Relaxed crystal structures

BaYIn2 (P4/mmm), relaxed in r2SCAN+rVV10:
{"group": "P4/mmm", "cell": {"a": 3.957, "c": 8.021}, "sites": [["Ba", "1a", 0, 0, 0], ["Y", "1b", 0, 0, 0.5], ["In", "2h", 0.5, 0.5, 0.2968]]}

BaYTl2 (P4/mmm), relaxed in r2SCAN+rVV10:
{"group": "P4/mmm", "cell": {"a": 3.954, "c": 8.067}, "sites": [["Ba", "1a", 0, 0, 0], ["Y", "1b", 0, 0, 0.5], ["Tl", "2h", 0.5, 0.5, 0.2914]]}

CaYRh2 (P4/mmm), relaxed in r2SCAN+rVV10:
{"group": "P4/mmm", "cell": {"a": 3.387, "c": 6.821}, "sites": [["Ca", "1a", 0, 0, 0], ["Y", "1b", 0, 0, 0.5], ["Rh", "2h", 0.5, 0.5, 0.2642]]}

Er2OsCd (P4/mmm), relaxed in r2SCAN+rVV10:
{"group": "P4/mmm", "cell": {"a": 3.395, "c": 7.54}, "sites": [["Er", "2g", 0, 0, 0.214], ["Os", "1c", 0.5, 0.5, 0], ["Cd", "1d", 0.5, 0.5, 0.5]]}

Ti2WGa (P4/mmm), relaxed in r2SCAN+rVV10:
{"group": "P4/mmm", "cell": {"a": 3.236, "c": 5.982}, "sites": [["Ti", "2g", 0, 0, 0.243], ["W", "1c", 0.5, 0.5, 0], ["Ga", "1d", 0.5, 0.5, 0.5]]}

Sc2OsZn (P4/mmm), relaxed in r2SCAN+rVV10:
{"group": "P4/mmm", "cell": {"a": 3.263, "c": 6.522}, "sites": [["Sc", "2g", 0, 0, 0.2325], ["Os", "1c", 0.5, 0.5, 0], ["Zn", "1d", 0.5, 0.5, 0.5]]}
